Relaxed point defects in Hf3TiN4 (R-3m)

Each is one defect in a periodic cell, named by the atoms that it adds and removes. Nearby atoms may have rearranged, and its site needn't be the most stable one. Unless it was free, the lattice is the bulk crystal's, which may come from another functional.

Mo in place of one Hf atom (Hf26MoN36Ti9), relaxed in r2SCAN:
72
Lattice="4.742 8.2133 0 -9.4839 0 0 -1.5807 0.9126 10.2615" pbc="T T T"
Hf -6.372 0.006 0.001
Mo 0 0 0
Hf -1.551 2.698 -0.001
Hf 1.557 2.696 0
Hf -3.191 5.516 0.001
Hf 0.005 5.473 0.008
Hf 3.185 5.517 0
Hf 1.63 8.208 -0.001
N -6.329 1.817 1.324
N -3.157 1.823 1.318
N -4.738 4.572 1.324
N -1.596 4.556 1.307
N 1.592 4.557 1.311
N -0.002 7.317 1.307
N 0.001 1.863 1.36
N -3.128 7.282 1.357
N 3.129 7.281 1.36
Hf -7.915 0.907 2.631
Hf -1.57 0.907 2.631
Hf -6.323 3.651 2.632
Hf -4.743 6.401 2.631
Hf -4.742 0.906 2.652
Hf -3.156 3.653 2.652
Hf -0.003 3.672 2.681
Hf -1.561 6.377 2.674
Hf 1.56 6.38 2.681
N -7.907 2.73 3.91
N -4.742 2.738 3.909
N -1.578 2.726 3.916
N -6.318 5.483 3.91
N -3.171 5.483 3.914
N 0.004 5.473 3.938
N -4.741 8.213 3.913
N -1.592 8.218 3.914
N 1.592 8.217 3.916
Ti -6.319 1.831 5.145
Ti -3.156 1.822 5.136
Ti -0.012 1.805 5.131
Ti -4.745 4.557 5.145
Ti -1.577 4.569 5.116
Ti 1.581 4.563 5.131
Ti -3.167 7.304 5.125
Ti -0.004 7.295 5.116
Ti 3.173 7.321 5.131
N -7.915 0.909 6.345
N -4.731 0.908 6.348
N -1.581 0.913 6.348
N -3.152 3.643 6.348
N -6.327 3.653 6.324
N -4.744 6.4 6.345
N -0.005 3.643 6.352
N -1.581 6.388 6.352
N 1.584 6.396 6.352
Hf -7.883 2.746 7.58
Hf -4.762 2.749 7.588
Hf -1.58 2.724 7.63
Hf -6.319 5.454 7.58
Hf -3.167 5.473 7.609
Hf 0.001 5.475 7.63
Hf -4.752 8.219 7.631
Hf -1.581 8.22 7.609
Hf 1.593 8.219 7.63
N -9.451 1.845 8.902
N -3.194 1.844 8.904
N -1.585 4.553 8.937
N -6.324 7.262 8.902
N -3.165 7.303 8.943
N 0.006 7.309 8.937
N -6.321 1.808 8.954
N -7.914 4.569 8.95
N -4.726 4.57 8.954
Hf -6.327 3.653 10.254

Mo in place of one Ti atom (Hf27MoN36Ti8), relaxed in r2SCAN:
72
Lattice="4.742 8.2133 0 -9.4839 0 0 -1.5807 0.9126 10.2615" pbc="T T T"
Hf -3.155 0.007 0.001
Hf 0 0 0.004
Hf -4.742 2.738 0
Hf -1.584 2.729 0.001
Hf 1.584 2.747 -0.001
Hf -3.155 5.486 0
Hf 3.155 5.468 -0.001
Hf -1.587 8.203 0
N -6.331 1.822 1.332
N -3.164 1.827 1.317
N 0.011 1.82 1.332
N -4.743 4.572 1.332
N -1.58 4.574 1.329
N 1.58 4.563 1.332
N -3.162 7.301 1.337
N -0.009 7.295 1.329
N 3.171 7.294 1.332
Hf -4.724 0.921 2.631
Hf -1.599 0.923 2.638
Hf -3.159 3.63 2.631
Hf 0.001 3.652 2.65
Hf 1.58 6.387 2.65
Hf -7.903 0.9 2.673
Hf -6.326 3.652 2.663
Hf -4.731 6.394 2.673
Hf -1.59 6.394 2.675
N -7.905 2.737 3.919
N -4.746 2.74 3.922
N -1.575 2.74 3.922
N -3.162 5.417 3.905
N -6.323 5.477 3.919
N 0.001 5.475 3.92
N -4.794 8.243 3.908
N -1.53 8.243 3.905
N 1.581 8.207 3.922
Ti -9.477 1.829 5.131
Ti -6.324 1.823 5.131
Ti -3.163 1.826 5.123
Ti -7.901 4.562 5.138
Ti -4.741 4.565 5.131
Ti -1.587 4.559 5.131
Ti -6.323 7.293 5.131
Mo -3.161 7.301 5.131
Ti 0 7.309 5.131
N -4.741 0.911 6.343
N -1.581 0.913 6.341
N -6.319 3.648 6.339
N -0.006 3.648 6.339
N -3.159 3.651 6.343
N 1.58 6.394 6.339
N -7.903 0.971 6.357
N -4.793 6.358 6.357
N -1.529 6.358 6.354
Hf -4.739 2.736 7.598
Hf -1.581 2.737 7.611
Hf -7.905 2.758 7.631
Hf -6.341 5.467 7.631
Hf -3.162 5.488 7.589
Hf 0.018 5.465 7.623
Hf -4.732 8.208 7.586
Hf -1.592 8.208 7.589
Hf 1.581 8.215 7.611
N -9.484 1.814 8.933
N -6.322 1.816 8.929
N -3.161 1.825 8.929
N -7.9 4.561 8.944
N -4.734 4.566 8.929
N -1.591 4.568 8.929
N -6.313 7.307 8.933
N -3.16 7.3 8.925
N -0.01 7.307 8.929
Hf -1.58 6.388 10.257

Mo in place of one N atom (Hf27MoN35Ti9), relaxed in r2SCAN:
72
Lattice="4.742 8.2133 0 -9.4839 0 0 -1.5807 0.9126 10.2615" pbc="T T T"
Hf -0.013 5.483 0.001
Hf -4.732 8.208 0.009
N -6.32 1.824 1.31
N -3.158 1.823 1.319
N -0.006 1.839 1.306
N -1.601 4.547 1.277
N -4.74 4.561 1.31
N 1.599 4.552 1.266
N -3.147 7.293 1.313
N 0.003 7.326 1.277
N 3.147 7.299 1.306
Hf -4.742 0.904 2.629
Hf -6.335 3.657 2.637
Hf -3.154 3.654 2.629
Hf 0.004 3.676 2.576
Hf -1.557 6.374 2.565
Hf 1.56 6.372 2.576
Hf -7.926 0.899 2.675
Hf -1.557 0.899 2.678
Hf -4.742 6.415 2.675
N -4.742 2.738 3.887
N -7.878 2.808 3.884
N -1.607 2.81 3.881
N -6.371 5.418 3.884
N -3.11 5.421 3.878
N -0.002 5.477 3.888
N -1.508 8.196 3.878
N 1.505 8.199 3.881
Mo -4.742 8.213 4.777
Ti 0.001 2.263 5.025
Ti -2.783 7.083 5.024
Ti 2.782 7.081 5.025
Ti -1.582 4.563 5.136
Ti 1.572 4.568 5.129
Ti -0.001 7.302 5.136
Ti -6.287 1.842 5.157
Ti -3.197 1.846 5.161
Ti -4.739 4.524 5.157
N -7.903 0.913 6.305
N -4.74 0.906 6.335
N -1.581 0.913 6.306
N -6.332 3.656 6.33
N -3.154 3.652 6.335
N -4.742 6.388 6.305
N 0 3.719 6.426
N -1.521 6.353 6.428
N 1.521 6.354 6.426
Hf -7.885 2.738 7.627
Hf -4.744 2.739 7.601
Hf -1.596 2.735 7.621
Hf -6.314 5.46 7.627
Hf -3.175 5.462 7.614
Hf 0.002 5.475 7.641
Hf -4.743 8.214 7.633
Hf -1.575 8.232 7.614
Hf 1.575 8.228 7.621
N -9.493 1.829 8.919
N -6.317 1.82 8.935
N -3.156 1.822 8.937
N -4.735 4.561 8.935
N -6.331 7.306 8.919
N -3.152 7.295 8.923
N -7.911 4.567 8.962
N -1.581 4.562 8.964
N 0 7.302 8.964
Hf -7.914 0.918 10.232
Hf -4.739 0.93 10.245
Hf -6.316 3.646 10.229
Hf -3.175 3.639 10.245
Hf -4.752 6.395 10.232
Hf -9.476 3.625 10.254
Hf -7.877 6.394 10.254
